Relaxed structures from a DFT study of a neutral Sn atom on Si's site in clean Si(001)-2×1, with its top layer of P

They can include metastable forms, forms that only their symmetry keeps from distorting, and reference structures, such as a clean host or a free molecule. Many lattices were held, and may come from another functional. Learned potentials proposed many of the starting structures, and made any amorphous part.

A slab (32 H, 16 P, 207 Si and 1 Sn atoms), relaxed in r2SCAN+rVV10 with the first 64 atoms held:
256
Lattice="15.3748 0 0 0 15.3748 0 0 0 32.5" pbc="T T F"
H 1.133 1.922 6
H 2.711 1.922 6
H 4.977 1.922 6
H 6.554 1.922 6
H 8.82 1.922 6
H 10.398 1.922 6
H 12.664 1.922 6
H 14.242 1.922 6
H 1.133 5.766 6
H 2.711 5.766 6
H 4.977 5.766 6
H 6.554 5.766 6
H 8.82 5.766 6
H 10.398 5.766 6
H 12.664 5.766 6
H 14.242 5.766 6
H 1.133 9.609 6
H 2.711 9.609 6
H 4.977 9.609 6
H 6.554 9.609 6
H 8.82 9.609 6
H 10.398 9.609 6
H 12.664 9.609 6
H 14.242 9.609 6
H 1.133 13.453 6
H 2.711 13.453 6
H 4.977 13.453 6
H 6.554 13.453 6
H 8.82 13.453 6
H 10.398 13.453 6
H 12.664 13.453 6
H 14.242 13.453 6
Si 0 1.922 6.968
Si 3.844 1.922 6.968
Si 7.687 1.922 6.968
Si 11.531 1.922 6.968
Si 0 5.766 6.968
Si 3.844 5.766 6.968
Si 7.687 5.766 6.968
Si 11.531 5.766 6.968
Si 0 9.609 6.968
Si 3.844 9.609 6.968
Si 7.687 9.609 6.968
Si 11.531 9.609 6.968
Si 0 13.453 6.968
Si 3.844 13.453 6.968
Si 7.687 13.453 6.968
Si 11.531 13.453 6.968
Si 0 0 8.327
Si 3.844 0 8.327
Si 7.687 0 8.327
Si 11.531 0 8.327
Si 0 3.844 8.327
Si 3.844 3.844 8.327
Si 7.687 3.844 8.327
Si 11.531 3.844 8.327
Si 0 7.687 8.327
Si 3.844 7.687 8.327
Si 7.687 7.687 8.327
Si 11.531 7.687 8.327
Si 0 11.531 8.327
Si 3.844 11.531 8.327
Si 7.687 11.531 8.327
Si 11.531 11.531 8.327
Si 1.922 0 9.677
Si 5.766 0 9.687
Si 9.609 0 9.677
Si 13.453 0 9.683
Si 1.922 3.843 9.678
Si 5.766 3.844 9.688
Si 9.609 3.843 9.678
Si 13.453 3.843 9.688
Si 1.922 7.687 9.678
Si 5.766 7.687 9.688
Si 9.609 7.687 9.678
Si 13.453 7.687 9.687
Si 1.922 11.532 9.678
Si 5.766 11.532 9.688
Si 9.609 11.531 9.678
Si 13.453 11.532 9.688
Si 1.923 1.921 11.03
Si 5.766 1.921 11.048
Si 9.609 1.921 11.03
Si 13.453 1.918 11.044
Si 1.922 5.765 11.029
Si 5.766 5.765 11.049
Si 9.61 5.765 11.03
Si 13.453 5.766 11.048
Si 1.922 9.61 11.029
Si 5.766 9.61 11.049
Si 9.61 9.609 11.029
Si 13.453 9.609 11.048
Si 1.923 13.454 11.03
Si 5.766 13.454 11.049
Si 9.609 13.454 11.03
Si 13.453 13.457 11.044
Si 0.009 1.917 12.392
Si 3.834 1.92 12.397
Si 7.698 1.92 12.397
Si 11.523 1.917 12.392
Si 0.011 5.765 12.395
Si 3.833 5.765 12.396
Si 7.699 5.765 12.396
Si 11.521 5.765 12.395
Si 0.011 9.61 12.395
Si 3.833 9.61 12.396
Si 7.699 9.61 12.396
Si 11.521 9.61 12.395
Si 0.009 13.458 12.392
Si 3.834 13.454 12.396
Si 7.699 13.454 12.397
Si 11.523 13.458 12.392
Si 0.012 3.838 13.746
Si 11.52 3.838 13.746
Si 0.012 11.537 13.746
Si 11.52 11.537 13.746
Si 0.019 0 13.758
Si 3.828 0 13.757
Si 7.704 0 13.757
Si 11.514 0 13.757
Si 3.827 3.842 13.753
Si 7.706 3.842 13.753
Si 0.017 7.687 13.753
Si 3.826 7.687 13.753
Si 7.707 7.687 13.754
Si 11.516 7.687 13.753
Si 3.827 11.533 13.753
Si 7.706 11.532 13.753
Si 5.766 0 15.081
Si 13.454 0 15.079
Si 1.914 3.833 15.136
Si 5.766 3.842 15.076
Si 9.619 3.833 15.136
Si 13.454 3.842 15.075
Si 1.921 7.687 15.146
Si 5.766 7.687 15.074
Si 9.612 7.687 15.147
Si 13.454 7.687 15.077
Si 1.914 11.542 15.136
Si 5.766 11.532 15.076
Si 9.619 11.541 15.136
Si 13.454 11.532 15.075
Si 1.926 0 15.154
Si 9.608 -0.001 15.153
Si 5.767 1.923 16.424
Si 13.454 1.923 16.421
Si 5.767 5.766 16.417
Si 13.454 5.764 16.419
Si 5.767 9.609 16.417
Si 13.454 9.61 16.419
Si 5.766 13.451 16.424
Si 13.454 13.452 16.421
Si 1.926 1.923 16.525
Si 9.608 1.923 16.525
Si 1.91 5.751 16.502
Si 9.624 5.75 16.503
Si 1.91 9.624 16.502
Si 9.624 9.624 16.503
Si 1.926 13.452 16.525
Si 9.608 13.451 16.525
Si 3.902 1.924 17.838
Si 7.631 1.924 17.837
Si 11.585 1.923 17.829
Si 15.323 1.923 17.829
Si 3.879 5.743 17.801
Si 7.654 5.743 17.802
Si 11.588 5.765 17.829
Si 15.321 5.765 17.829
Si 3.879 9.631 17.801
Si 7.654 9.631 17.802
Si 11.588 9.609 17.829
Si 15.321 9.61 17.829
Si 3.902 13.45 17.837
Si 7.631 13.45 17.837
Si 11.585 13.451 17.829
Si 15.323 13.451 17.829
Si 3.803 7.687 19.095
Si 7.732 7.687 19.095
Si 3.925 0 19.195
Si 7.609 0 19.195
Si 11.607 0 19.185
Si 15.3 0 19.185
Si 3.925 3.846 19.2
Si 7.61 3.846 19.2
Si 11.61 3.844 19.189
Si 15.299 3.844 19.188
Si 11.626 7.687 19.191
Si 15.283 7.687 19.191
Si 3.925 11.528 19.2
Si 7.61 11.528 19.2
Si 11.61 11.53 19.189
Si 15.299 11.53 19.189
Si 1.922 -0.001 20.388
Si 9.611 0 20.388
Si 1.922 3.844 20.39
Si 9.613 3.843 20.391
Si 1.891 7.687 20.396
Si 9.644 7.687 20.396
Si 1.922 11.53 20.391
Si 9.613 11.531 20.391
Si 5.767 0 20.714
Si 13.454 0 20.692
Si 5.767 3.817 20.727
Si 13.454 3.843 20.699
Sn 5.768 7.687 20.746
Si 13.455 7.687 20.699
Si 13.454 11.532 20.7
Si 5.767 11.557 20.727
Si 1.921 1.921 21.672
Si 9.612 1.921 21.674
Si 1.937 5.761 21.681
Si 9.599 5.761 21.681
Si 1.937 9.613 21.681
Si 9.598 9.613 21.681
Si 1.921 13.453 21.673
Si 9.612 13.453 21.673
Si 5.767 1.905 22.137
Si 13.453 1.917 22.114
Si 13.454 5.766 22.114
Si 13.454 9.608 22.115
Si 5.767 13.469 22.137
Si 13.453 13.457 22.114
Si 5.767 5.625 22.273
Si 5.767 9.749 22.273
Si 0.213 1.917 23.23
Si 3.615 1.919 23.247
Si 7.919 1.92 23.249
Si 11.32 1.917 23.233
Si 0.218 5.761 23.231
Si 11.316 5.761 23.232
Si 0.218 9.613 23.231
Si 11.316 9.613 23.232
Si 0.213 13.457 23.231
Si 3.615 13.454 23.247
Si 7.919 13.454 23.248
Si 11.32 13.457 23.233
Si 3.603 5.732 23.293
Si 7.932 5.733 23.293
Si 3.603 9.642 23.294
Si 7.932 9.641 23.294
P 0.76 0 24.507
P 3.059 -0.001 24.514
P 8.47 -0.001 24.516
P 10.769 -0.001 24.51
P 0.735 3.834 24.513
P 3.028 3.82 24.545
P 8.508 3.821 24.546
P 10.802 3.835 24.515
P 0.758 7.687 24.508
P 3.054 7.687 24.542
P 8.477 7.687 24.543
P 10.772 7.687 24.51
P 0.734 11.539 24.514
P 10.802 11.539 24.515
P 3.027 11.553 24.545
P 8.509 11.552 24.547

A slab (32 H, 16 P, 207 Si and 1 Sn atoms), relaxed in r2SCAN+rVV10 with the first 64 atoms held:
256
Lattice="15.3748 0 0 0 15.3748 0 0 0 32.5" pbc="T T F"
H 1.133 1.922 6
H 2.711 1.922 6
H 4.977 1.922 6
H 6.554 1.922 6
H 8.82 1.922 6
H 10.398 1.922 6
H 12.664 1.922 6
H 14.242 1.922 6
H 1.133 5.766 6
H 2.711 5.766 6
H 4.977 5.766 6
H 6.554 5.766 6
H 8.82 5.766 6
H 10.398 5.766 6
H 12.664 5.766 6
H 14.242 5.766 6
H 1.133 9.609 6
H 2.711 9.609 6
H 4.977 9.609 6
H 6.554 9.609 6
H 8.82 9.609 6
H 10.398 9.609 6
H 12.664 9.609 6
H 14.242 9.609 6
H 1.133 13.453 6
H 2.711 13.453 6
H 4.977 13.453 6
H 6.554 13.453 6
H 8.82 13.453 6
H 10.398 13.453 6
H 12.664 13.453 6
H 14.242 13.453 6
Si 0 1.922 6.968
Si 3.844 1.922 6.968
Si 7.687 1.922 6.968
Si 11.531 1.922 6.968
Si 0 5.766 6.968
Si 3.844 5.766 6.968
Si 7.687 5.766 6.968
Si 11.531 5.766 6.968
Si 0 9.609 6.968
Si 3.844 9.609 6.968
Si 7.687 9.609 6.968
Si 11.531 9.609 6.968
Si 0 13.453 6.968
Si 3.844 13.453 6.968
Si 7.687 13.453 6.968
Si 11.531 13.453 6.968
Si 0 0 8.327
Si 3.844 0 8.327
Si 7.687 0 8.327
Si 11.531 0 8.327
Si 0 3.844 8.327
Si 3.844 3.844 8.327
Si 7.687 3.844 8.327
Si 11.531 3.844 8.327
Si 0 7.687 8.327
Si 3.844 7.687 8.327
Si 7.687 7.687 8.327
Si 11.531 7.687 8.327
Si 0 11.531 8.327
Si 3.844 11.531 8.327
Si 7.687 11.531 8.327
Si 11.531 11.531 8.327
Si 1.922 0 9.672
Si 5.766 0 9.688
Si 9.609 0 9.677
Si 13.452 0 9.688
Si 1.922 3.844 9.677
Si 5.766 3.844 9.688
Si 9.609 3.844 9.678
Si 13.453 3.843 9.688
Si 1.922 7.688 9.676
Si 5.766 7.687 9.688
Si 9.609 7.687 9.678
Si 13.453 7.687 9.689
Si 1.922 11.532 9.677
Si 5.766 11.531 9.688
Si 9.609 11.531 9.678
Si 13.453 11.531 9.688
Si 1.922 1.918 11.024
Si 5.767 1.921 11.049
Si 9.609 1.921 11.029
Si 13.452 1.921 11.05
Si 1.922 5.766 11.028
Si 5.765 5.765 11.049
Si 9.609 5.765 11.03
Si 13.453 5.765 11.049
Si 1.922 9.609 11.028
Si 5.765 9.61 11.049
Si 9.609 9.609 11.03
Si 13.453 9.61 11.049
Si 1.922 13.457 11.024
Si 5.767 13.453 11.049
Si 9.61 13.454 11.029
Si 13.452 13.453 11.049
Si 0.015 1.917 12.391
Si 3.829 1.917 12.391
Si 7.7 1.921 12.397
Si 11.518 1.921 12.397
Si 0.013 5.765 12.395
Si 3.831 5.765 12.395
Si 7.699 5.765 12.397
Si 11.52 5.765 12.398
Si 0.013 9.61 12.395
Si 3.831 9.61 12.395
Si 7.698 9.61 12.397
Si 11.52 9.61 12.398
Si 0.015 13.457 12.391
Si 3.829 13.458 12.39
Si 7.7 13.454 12.397
Si 11.519 13.454 12.397
Si 0.025 3.837 13.745
Si 3.818 3.837 13.745
Si 0.025 11.537 13.745
Si 3.819 11.538 13.745
Si 0.017 0 13.755
Si 3.826 0 13.755
Si 7.705 0 13.757
Si 11.512 0 13.757
Si 7.705 3.843 13.755
Si 11.512 3.843 13.755
Si 0.018 7.687 13.754
Si 3.824 7.687 13.754
Si 7.702 7.687 13.755
Si 11.514 7.687 13.755
Si 7.706 11.532 13.755
Si 11.512 11.532 13.755
Si 5.765 0 15.078
Si 13.452 0 15.078
Si 1.922 3.841 15.15
Si 5.755 3.831 15.06
Si 13.462 3.831 15.06
Si 5.762 7.687 15.075
Si 9.608 7.687 15.149
Si 13.454 7.687 15.075
Si 1.922 11.534 15.15
Si 5.756 11.544 15.06
Si 13.462 11.544 15.06
Si 1.921 0 15.151
Si 9.609 0 15.154
Si 9.609 3.846 15.155
Si 1.921 7.687 15.152
Si 9.609 11.528 15.155
Si 5.764 1.921 16.42
Si 13.452 1.921 16.42
Si 5.749 5.748 16.397
Si 13.466 5.748 16.397
Si 5.749 9.627 16.397
Si 13.466 9.627 16.397
Si 5.763 13.454 16.42
Si 13.452 13.454 16.42
Si 1.921 1.921 16.525
Si 9.608 1.923 16.527
Si 1.92 5.764 16.525
Si 9.607 5.771 16.529
Si 1.92 9.611 16.524
Si 9.607 9.603 16.529
Si 1.921 13.454 16.525
Si 9.608 13.451 16.527
Si 3.898 1.921 17.832
Si 7.63 1.923 17.834
Si 11.585 1.923 17.833
Si 15.318 1.921 17.832
Si 7.605 5.748 17.806
Si 11.609 5.748 17.806
Si 3.898 5.763 17.83
Si 15.317 5.763 17.83
Si 3.898 9.612 17.829
Si 7.605 9.627 17.806
Si 11.609 9.627 17.806
Si 15.317 9.612 17.83
Si 3.898 13.454 17.832
Si 7.629 13.452 17.833
Si 11.585 13.452 17.833
Si 15.317 13.454 17.831
Si 7.448 7.687 19.104
Si 11.766 7.688 19.104
Si 3.92 0 19.192
Si 7.605 0 19.194
Si 11.606 0 19.193
Si 15.291 0 19.193
Si 3.92 3.842 19.191
Si 7.602 3.844 19.196
Si 11.609 3.845 19.195
Si 15.292 3.843 19.19
Si 3.905 7.688 19.19
Si 15.307 7.688 19.19
Si 3.92 11.532 19.19
Si 7.602 11.53 19.196
Si 11.609 11.531 19.195
Si 15.292 11.533 19.19
Si 1.918 0 20.385
Si 9.606 0 20.392
Si 1.918 3.843 20.384
Si 9.606 3.798 20.39
Si 1.919 7.688 20.383
Sn 9.607 7.688 20.376
Si 1.918 11.532 20.384
Si 9.605 11.578 20.39
Si 5.762 0 20.71
Si 13.447 0 20.71
Si 5.76 3.84 20.71
Si 13.45 3.84 20.709
Si 5.721 7.688 20.718
Si 13.49 7.688 20.718
Si 5.76 11.535 20.71
Si 13.45 11.536 20.709
Si 1.917 1.922 21.668
Si 9.604 1.9 21.687
Si 1.916 5.766 21.666
Si 1.916 9.61 21.666
Si 1.916 13.453 21.668
Si 9.604 13.475 21.688
Si 9.604 5.629 21.769
Si 9.604 9.747 21.769
Si 5.761 1.92 22.133
Si 13.443 1.92 22.132
Si 5.759 5.758 22.134
Si 13.446 5.758 22.134
Si 5.759 9.617 22.134
Si 13.446 9.618 22.133
Si 5.761 13.455 22.133
Si 13.443 13.455 22.133
Si 0.215 1.921 23.235
Si 3.615 1.922 23.238
Si 0.217 5.764 23.235
Si 3.613 5.762 23.237
Si 0.216 9.612 23.235
Si 3.613 9.613 23.237
Si 0.215 13.455 23.235
Si 3.614 13.454 23.237
Si 7.902 1.917 23.257
Si 11.303 1.918 23.259
Si 7.887 5.735 23.29
Si 11.319 5.734 23.292
Si 7.887 9.64 23.29
Si 11.319 9.642 23.291
Si 7.902 13.459 23.258
Si 11.303 13.458 23.26
P 0.764 0 24.508
P 3.061 0 24.511
P 8.451 0 24.527
P 10.751 0.001 24.53
P 0.765 3.843 24.509
P 3.061 3.843 24.511
P 0.764 7.688 24.506
P 3.061 7.688 24.507
P 8.454 7.688 24.521
P 10.749 7.688 24.522
P 0.765 11.533 24.508
P 3.061 11.533 24.511
P 8.449 3.807 24.572
P 10.754 3.807 24.575
P 8.449 11.568 24.573
P 10.755 11.569 24.575

A slab (32 H, 16 P, 207 Si and 1 Sn atoms), relaxed in r2SCAN+rVV10 with the first 64 atoms held:
256
Lattice="15.3748 0 0 0 15.3748 0 0 0 32.5" pbc="T T F"
H 1.133 1.922 6
H 2.711 1.922 6
H 4.977 1.922 6
H 6.554 1.922 6
H 8.82 1.922 6
H 10.398 1.922 6
H 12.664 1.922 6
H 14.242 1.922 6
H 1.133 5.766 6
H 2.711 5.766 6
H 4.977 5.766 6
H 6.554 5.766 6
H 8.82 5.766 6
H 10.398 5.766 6
H 12.664 5.766 6
H 14.242 5.766 6
H 1.133 9.609 6
H 2.711 9.609 6
H 4.977 9.609 6
H 6.554 9.609 6
H 8.82 9.609 6
H 10.398 9.609 6
H 12.664 9.609 6
H 14.242 9.609 6
H 1.133 13.453 6
H 2.711 13.453 6
H 4.977 13.453 6
H 6.554 13.453 6
H 8.82 13.453 6
H 10.398 13.453 6
H 12.664 13.453 6
H 14.242 13.453 6
Si 0 1.922 6.968
Si 3.844 1.922 6.968
Si 7.687 1.922 6.968
Si 11.531 1.922 6.968
Si 0 5.766 6.968
Si 3.844 5.766 6.968
Si 7.687 5.766 6.968
Si 11.531 5.766 6.968
Si 0 9.609 6.968
Si 3.844 9.609 6.968
Si 7.687 9.609 6.968
Si 11.531 9.609 6.968
Si 0 13.453 6.968
Si 3.844 13.453 6.968
Si 7.687 13.453 6.968
Si 11.531 13.453 6.968
Si 0 0 8.327
Si 3.844 0 8.327
Si 7.687 0 8.327
Si 11.531 0 8.327
Si 0 3.844 8.327
Si 3.844 3.844 8.327
Si 7.687 3.844 8.327
Si 11.531 3.844 8.327
Si 0 7.687 8.327
Si 3.844 7.687 8.327
Si 7.687 7.687 8.327
Si 11.531 7.687 8.327
Si 0 11.531 8.327
Si 3.844 11.531 8.327
Si 7.687 11.531 8.327
Si 11.531 11.531 8.327
Si 5.766 -0.001 9.689
Si 1.921 3.843 9.677
Si 5.765 3.843 9.689
Si 9.609 3.843 9.678
Si 13.454 3.843 9.688
Si 1.921 7.689 9.677
Si 5.765 7.688 9.689
Si 9.609 7.688 9.678
Si 13.454 7.688 9.688
Si 1.92 11.536 9.675
Si 5.766 11.532 9.689
Si 9.609 11.532 9.678
Si 13.455 11.535 9.685
Si 1.92 15.37 9.675
Si 9.609 15.373 9.678
Si 13.455 15.37 9.685
Si 1.915 1.915 11.023
Si 5.765 1.92 11.05
Si 9.609 1.92 11.03
Si 13.459 1.916 11.042
Si 1.92 5.766 11.029
Si 5.764 5.765 11.05
Si 9.611 5.765 11.031
Si 13.455 5.765 11.049
Si 1.916 9.616 11.023
Si 5.765 9.611 11.05
Si 9.609 9.61 11.03
Si 13.459 9.615 11.043
Si 1.923 13.453 11.034
Si 9.61 13.452 11.034
Si 5.767 13.453 11.052
Si 13.454 13.452 11.052
Si 0.012 1.919 12.398
Si 3.822 1.909 12.384
Si 7.699 1.922 12.4
Si 11.529 1.91 12.385
Si 0.012 5.765 12.4
Si 3.83 5.765 12.396
Si 7.699 5.765 12.397
Si 11.523 5.765 12.396
Si 0.012 9.612 12.398
Si 3.823 9.622 12.384
Si 7.699 9.609 12.4
Si 11.529 9.62 12.385
Si 0.012 13.453 12.401
Si 3.834 13.453 12.402
Si 7.699 13.453 12.402
Si 11.521 13.452 12.402
Si 3.81 3.826 13.734
Si 11.529 3.828 13.736
Si 3.81 7.705 13.734
Si 11.529 7.703 13.736
Si 0.018 -0.001 13.76
Si 3.827 -0.001 13.76
Si 7.705 0.001 13.761
Si 11.516 0 13.759
Si 0.019 3.841 13.757
Si 7.705 3.845 13.758
Si 0.018 7.689 13.758
Si 7.705 7.685 13.758
Si 0.019 11.531 13.761
Si 3.827 11.531 13.76
Si 7.705 11.53 13.762
Si 11.516 11.531 13.76
Si 5.741 3.82 15.049
Si 5.742 7.711 15.049
Si 5.765 0.001 15.085
Si 13.454 -0.001 15.083
Si 9.633 3.824 15.125
Si 13.455 3.841 15.079
Si 9.634 7.707 15.125
Si 13.455 7.69 15.08
Si 5.766 11.529 15.085
Si 13.454 11.531 15.084
Si 1.923 -0.001 15.156
Si 9.611 0.001 15.156
Si 1.921 3.841 15.154
Si 1.921 7.688 15.154
Si 1.924 11.531 15.157
Si 9.611 11.53 15.156
Si 5.621 5.765 16.32
Si 5.764 1.922 16.432
Si 13.455 1.921 16.427
Si 9.745 5.765 16.435
Si 13.474 5.765 16.423
Si 5.764 9.608 16.432
Si 13.455 9.609 16.427
Si 5.767 13.453 16.429
Si 13.454 13.453 16.428
Si 1.922 1.921 16.53
Si 9.612 1.922 16.532
Si 1.904 5.765 16.531
Si 1.923 9.609 16.53
Si 9.612 9.608 16.532
Si 1.924 13.452 16.532
Si 9.612 13.453 16.53
Si 3.897 1.92 17.841
Si 7.633 1.884 17.844
Si 11.588 1.919 17.837
Si 15.32 1.921 17.839
Si 3.863 5.765 17.839
Sn 7.626 5.764 17.84
Si 11.626 5.765 17.837
Si 15.321 5.766 17.84
Si 3.897 9.611 17.841
Si 7.633 9.645 17.844
Si 11.589 9.612 17.838
Si 15.321 9.61 17.839
Si 3.901 13.453 17.84
Si 7.635 13.452 17.839
Si 11.587 13.453 17.838
Si 15.321 13.453 17.839
Si 3.922 -0.001 19.201
Si 11.609 -0.001 19.199
Si 15.295 0 19.199
Si 3.924 3.84 19.2
Si 11.608 3.84 19.195
Si 15.296 3.843 19.199
Si 3.924 7.69 19.2
Si 11.608 7.691 19.195
Si 15.296 7.689 19.2
Si 3.923 11.532 19.201
Si 11.61 11.532 19.199
Si 15.296 11.531 19.199
Si 7.609 11.55 19.204
Si 7.609 15.354 19.204
Si 7.604 3.703 19.307
Si 7.604 7.826 19.307
Si 1.921 0 20.397
Si 1.923 3.842 20.397
Si 9.628 3.821 20.43
Si 1.922 7.689 20.397
Si 9.628 7.709 20.43
Si 1.922 11.532 20.396
Si 9.612 11.533 20.4
Si 9.611 15.372 20.401
Si 13.451 -0.001 20.713
Si 13.45 3.842 20.713
Si 13.449 7.689 20.713
Si 5.763 11.532 20.721
Si 13.451 11.531 20.713
Si 5.762 15.372 20.72
Si 5.741 3.816 20.757
Si 5.74 7.714 20.756
Si 1.925 1.92 21.683
Si 9.63 1.904 21.708
Si 1.922 5.765 21.679
Si 9.604 5.765 21.684
Si 1.924 9.612 21.683
Si 9.63 9.626 21.708
Si 1.918 13.453 21.681
Si 9.614 13.452 21.688
Si 13.45 1.92 22.135
Si 5.763 5.765 22.145
Si 13.447 5.765 22.131
Si 13.45 9.611 22.136
Si 5.761 13.452 22.141
Si 13.447 13.452 22.134
Si 5.749 1.902 22.168
Si 5.75 9.627 22.168
Si 0.217 1.919 23.241
Si 0.216 5.766 23.24
Si 11.307 5.764 23.249
Si 0.217 9.611 23.242
Si 0.213 13.453 23.243
Si 3.609 1.908 23.269
Si 7.909 1.915 23.256
Si 11.321 1.907 23.273
Si 3.617 5.765 23.253
Si 7.907 5.765 23.254
Si 3.61 9.623 23.268
Si 7.91 9.614 23.256
Si 11.321 9.624 23.273
Si 3.614 13.453 23.253
Si 7.908 13.452 23.251
Si 11.31 13.452 23.259
P 0.762 3.843 24.516
P 3.058 3.843 24.527
P 8.46 3.841 24.525
P 10.758 3.842 24.526
P 0.761 7.687 24.515
P 3.058 7.688 24.527
P 8.46 7.689 24.525
P 10.757 7.687 24.526
P 0.755 11.533 24.52
P 3.051 11.539 24.532
P 8.46 11.535 24.531
P 10.76 11.542 24.546
P 0.753 15.372 24.519
P 3.05 15.366 24.535
P 8.459 15.369 24.53
P 10.758 15.362 24.546
